Relaxed surfaces of TaPt6Al (P4/mmm)

Miller indices refer to the conventional cell with roughly a = 4.0 Å, c = 7.9 Å. A slab's termination, or an adsorbate's site, needn't be the most stable one. Unless it was free, the lattice is the bulk crystal's, which may come from another functional.

A (001) slab (1 Al, 6 Pt and 1 Ta atoms), relaxed in RPBE with the first 4 atoms held:
8
Lattice="3.9903 0 0 0 3.9903 0 0 0 20.8347" pbc="T T F"
Pt 1.995 0 6.289
Pt 0 1.995 6.289
Ta 0 0 8.165
Pt 1.995 1.995 8.165
Pt 1.995 0 10.173
Pt 0 1.995 10.173
Al 0 0 12.038
Pt 1.995 1.995 12.149

A (001) slab (1 Al, 6 Pt and 1 Ta atoms), relaxed in RPBE with the first 4 atoms held:
8
Lattice="3.9903 0 0 0 3.9903 0 0 0 20.8347" pbc="T T F"
Pt 1.995 1.995 6.218
Al 0 0 6.323
Pt 1.995 0 8.204
Pt 0 1.995 8.204
Pt 1.995 1.995 10.13
Ta 0 0 10.306
Pt 1.995 0 12.103
Pt 0 1.995 12.103

A (001) slab with CO added as an adsorbate (2 Al, 1 C, 1 O, 12 Pt and 2 Ta atoms), relaxed in RPBE with the first 8 atoms held:
18
Lattice="3.9903 3.9903 0 -3.9903 3.9903 0 0 0 20.8347" pbc="T T F"
Pt 0 1.995 6.289
Pt -1.995 3.99 6.289
Pt 1.995 3.99 6.289
Pt 0 5.985 6.289
Ta 0 0 8.165
Pt -1.995 1.995 8.165
Pt 1.995 1.995 8.165
Ta 0 3.99 8.165
Pt 0.031 1.987 10.172
Pt -1.986 4.012 10.18
Pt 1.99 3.969 10.179
Pt -0.015 5.993 10.186
Al -0.004 0.007 11.972
Al -0.005 3.981 11.97
Pt -1.962 1.996 12.1
Pt -1.958 5.991 12.36
C 1.991 1.997 14.236
O 1.977 1.997 15.396

A (001) slab with CO added as an adsorbate (2 Al, 1 C, 1 O, 12 Pt and 2 Ta atoms), relaxed in RPBE with the first 8 atoms held:
18
Lattice="3.9903 3.9903 0 -3.9903 3.9903 0 0 0 20.8347" pbc="T T F"
Pt -1.995 1.995 6.218
Pt 1.995 1.995 6.218
Al 0 0 6.323
Al 0 3.99 6.323
Pt 0 1.995 8.204
Pt -1.995 3.99 8.204
Pt 1.995 3.99 8.204
Pt 0 5.985 8.204
Pt -1.9 1.995 10.146
Pt 1.902 1.995 10.148
Ta 0.001 4.042 10.292
Ta 0.001 7.928 10.292
Pt -1.995 3.989 12.075
Pt 1.996 3.991 12.075
Pt 0.001 5.985 12.09
Pt 0.005 1.996 12.296
C -0.019 2 14.185
O -0.038 2.003 15.341

A (112) slab (5 Al, 30 Pt and 5 Ta atoms), relaxed in r2SCAN:
40
Lattice="5.5738 0 0 0 9.6164 0 0 0 24.001" pbc="T T F"
Pt 1.375 5.613 7.432
Pt 4.199 5.613 7.432
Pt 0 7.974 7.414
Pt 1.431 0.79 7.496
Pt 4.143 0.79 7.496
Al 0 3.123 7.525
Pt 2.787 3.14 7.518
Ta 2.787 8.027 7.588
Al 2.787 1.563 9.622
Ta 0 6.383 9.563
Pt 2.787 6.363 9.727
Pt 1.385 8.765 9.733
Pt 4.189 8.765 9.733
Pt 0 1.555 9.792
Pt 1.39 3.99 9.765
Pt 4.184 3.99 9.765
Pt 1.396 2.38 12.021
Pt 4.178 2.38 12.021
Pt 0 4.77 12
Ta 2.787 4.77 12
Pt 1.396 7.161 11.98
Pt 4.178 7.161 11.98
Al 0 9.579 12
Pt 2.787 9.579 12
Pt 1.39 5.551 14.236
Pt 4.184 5.551 14.236
Pt 0 7.986 14.209
Pt 1.385 0.776 14.268
Pt 4.189 0.776 14.268
Pt 2.787 3.178 14.274
Ta 0 3.158 14.438
Al 2.787 7.978 14.379
Ta 2.787 1.514 16.413
Al 0 6.418 16.476
Pt 2.787 6.401 16.483
Pt 1.431 8.751 16.505
Pt 4.143 8.751 16.505
Pt 0 1.567 16.587
Pt 1.375 3.927 16.569
Pt 4.199 3.927 16.569

A (001) slab (2 Al, 12 Pt and 2 Ta atoms), relaxed in r2SCAN with the first 8 atoms held:
16
Lattice="3.9413 0 0 0 3.9413 0 0 0 28.5991" pbc="T T F"
Ta 0 0 11.368
Pt 1.971 1.971 11.368
Pt 1.971 0 13.313
Pt 0 1.971 13.313
Al 0 0 15.286
Pt 1.971 1.971 15.286
Pt 1.971 0 17.26
Pt 0 1.971 17.26
Al 0 0 7.523
Pt 1.971 1.971 7.462
Pt 1.971 0 9.413
Pt 0 1.971 9.413
Pt 1.971 1.971 19.183
Ta 0 0 19.293
Pt 1.971 0 21.094
Pt 0 1.971 21.094

A (113) slab (12 Al, 72 Pt and 12 Ta atoms), relaxed in r2SCAN:
96
Lattice="5.5738 0 0 0 22.9181 0 0 0 26.3351" pbc="T T F"
Pt 0 0.659 7.638
Al 2.787 0.835 7.698
Pt 1.411 3.119 7.908
Pt 4.163 3.119 7.908
Pt 1.393 14.725 7.944
Pt 4.18 14.725 7.944
Pt 2.787 5.388 8.382
Pt 0 16.971 8.377
Ta 0 5.428 8.574
Ta 2.787 16.909 8.573
Pt 1.357 7.735 8.927
Pt 4.217 7.735 8.927
Pt 1.444 19.276 8.96
Pt 4.129 19.276 8.96
Al 0 21.462 9.081
Pt 2.787 21.64 9.148
Pt 0 10.002 9.411
Al 2.787 9.993 9.421
Pt 1.411 12.389 9.787
Pt 4.163 12.389 9.787
Pt 1.39 1.006 9.914
Pt 4.184 1.006 9.914
Ta 0 14.776 10.14
Ta 2.787 3.382 10.165
Pt 0 3.341 10.316
Pt 2.787 14.719 10.303
Pt 1.408 5.681 10.817
Pt 4.166 5.681 10.817
Pt 1.385 17.117 10.791
Pt 4.189 17.117 10.791
Al 0 8.066 11.179
Al 2.787 19.521 11.184
Pt 2.787 8.033 11.33
Pt 0 19.442 11.344
Pt 1.39 21.832 11.708
Pt 4.184 21.832 11.708
Pt 1.395 10.42 11.791
Pt 4.179 10.42 11.791
Ta 2.787 12.737 12.126
Pt 2.787 1.27 12.236
Pt 0 12.757 12.186
Ta 0 1.307 12.289
Pt 1.39 3.626 12.675
Pt 4.184 3.626 12.675
Pt 1.401 15.088 12.663
Pt 4.173 15.088 12.663
Al 0 17.448 13.15
Pt 0 6.002 13.18
Al 2.787 6.021 13.185
Pt 2.787 17.467 13.155
Pt 1.386 8.381 13.673
Pt 4.188 8.381 13.673
Pt 1.397 19.843 13.66
Pt 4.177 19.843 13.66
Ta 2.787 22.162 14.046
Pt 2.787 10.712 14.149
Pt 0 22.199 14.099
Ta 0 10.732 14.209
Pt 1.392 13.049 14.544
Pt 4.182 13.049 14.544
Pt 1.397 1.638 14.627
Pt 4.177 1.638 14.627
Pt 2.787 4.027 14.991
Pt 0 15.436 15.005
Al 0 3.948 15.151
Al 2.787 15.403 15.156
Pt 1.402 6.352 15.544
Pt 4.172 6.352 15.544
Pt 1.379 17.788 15.518
Pt 4.194 17.788 15.518
Pt 0 8.75 16.032
Pt 2.787 20.128 16.019
Ta 2.787 8.693 16.195
Ta 0 20.087 16.17
Pt 1.397 22.464 16.421
Pt 4.177 22.464 16.421
Pt 1.376 11.08 16.548
Pt 4.198 11.08 16.548
Al 0 13.476 16.914
Pt 2.787 13.467 16.924
Pt 0 1.83 17.188
Al 2.787 2.007 17.254
Pt 1.342 4.193 17.375
Pt 4.231 4.193 17.375
Pt 1.43 15.734 17.408
Pt 4.144 15.734 17.408
Ta 0 6.56 17.762
Ta 2.787 18.041 17.761
Pt 2.787 6.498 17.958
Pt 0 18.081 17.953
Pt 1.393 8.744 18.391
Pt 4.18 8.744 18.391
Pt 1.376 20.35 18.427
Pt 4.198 20.35 18.427
Al 0 22.634 18.637
Pt 2.787 22.81 18.697

A (111) slab (8 Al, 48 Pt and 8 Ta atoms), relaxed in r2SCAN:
64
Lattice="5.5738 0 0 0 16.6343 0 0 0 25.4032" pbc="T T F"
Pt 0 2.602 7.747
Al 2.787 2.49 7.753
Pt 1.361 0.329 8.117
Pt 4.212 0.329 8.117
Pt 1.439 8.735 8.244
Pt 4.135 8.735 8.244
Pt 0 6.47 8.742
Pt 2.787 14.68 8.713
Ta 2.787 6.564 8.934
Ta 0 14.791 8.887
Pt 1.43 4.247 9.298
Pt 4.144 4.247 9.298
Pt 1.394 12.46 9.351
Pt 4.18 12.46 9.351
Al 2.787 10.254 9.939
Al 0 1.711 10.049
Pt 0 10.165 10.098
Pt 2.787 1.806 10.188
Pt 1.408 16.089 10.734
Pt 4.166 16.089 10.734
Pt 1.383 7.856 10.821
Pt 4.191 7.856 10.821
Ta 2.787 13.753 11.209
Ta 0 5.518 11.288
Pt 2.787 5.522 11.38
Pt 0 13.796 11.416
Pt 1.381 3.263 12.026
Pt 4.192 3.263 12.026
Pt 1.397 11.526 12.059
Pt 4.177 11.526 12.059
Pt 0 0.894 12.63
Al 2.787 0.835 12.721
Al 0 9.262 12.682
Pt 2.787 9.203 12.773
Pt 1.39 15.206 13.344
Pt 4.183 15.206 13.344
Pt 1.405 6.834 13.377
Pt 4.168 6.834 13.377
Pt 0 4.575 14.024
Pt 2.787 12.935 13.987
Ta 2.787 4.58 14.115
Ta 0 12.979 14.194
Pt 1.404 2.242 14.582
Pt 4.17 2.242 14.582
Pt 1.379 10.642 14.67
Pt 4.195 10.642 14.67
Pt 0 8.292 15.216
Pt 2.787 16.567 15.305
Al 2.787 8.387 15.354
Al 0 16.478 15.464
Pt 1.357 5.85 16.105
Pt 4.217 5.85 16.105
Pt 1.393 14.272 16.052
Pt 4.18 14.272 16.052
Ta 0 3.533 16.47
Ta 2.787 11.941 16.516
Pt 2.787 3.627 16.661
Pt 0 12.051 16.69
Pt 1.348 1.363 17.159
Pt 4.225 1.363 17.159
Pt 1.426 9.769 17.286
Pt 4.148 9.769 17.286
Al 0 7.607 17.65
Pt 2.787 7.496 17.656
